Relaxed structures: Im-3m Na(111) on Fm-3m NiSi2(111)

3 cells of Na(111) on 7 of NiSi2(111), with [11-2] along [2-31]; the film is strained by −1.9% and −1.9% in the plane and +1.6% along its normal. The learned potential PET-MAD placed the film on the substrate, for up to three pairs of terminations. DFT then relaxed up to 6 Å on each side of the interface, with the rest of the substrate held and the rest of the film rigid, and the same atoms of each slab alone.

The strained slab of Im-3m Na(111) alone (Na30), relaxed in r2SCAN+rVV10:
30
Lattice="-1.9002 9.8737 0 -7.6007 -6.5824 0 0 0 24" pbc="T T F"
Na -6.393 -4.401 6.633
Na -4.503 1.16 6.613
Na -2.586 6.576 6.61
Na -7.013 -1.076 7.933
Na -1.346 0.001 7.945
Na -5.125 4.414 7.999
Na -3.875 -2.175 8.886
Na -7.671 2.202 8.895
Na -1.939 3.309 8.888
Na -6.4 -4.38 10.216
Na -4.488 1.119 10.203
Na -2.613 6.595 10.213
Na -7.035 -1.075 11.506
Na -1.348 0.022 11.504
Na -5.142 4.396 11.534
Na -3.877 -2.176 12.576
Na -7.677 2.212 12.576
Na -1.977 3.309 12.576
Na -6.411 -4.37 13.844
Na -4.51 1.115 13.844
Na -2.61 6.6 13.844
Na -7.043 -1.079 15.13
Na -1.343 0.018 15.13
Na -5.143 4.407 15.13
Na -3.873 -2.173 16.129
Na -7.673 2.215 16.129
Na -1.973 3.312 16.129
Na -6.399 -4.368 17.39
Na -4.499 1.117 17.39
Na -2.598 6.603 17.39
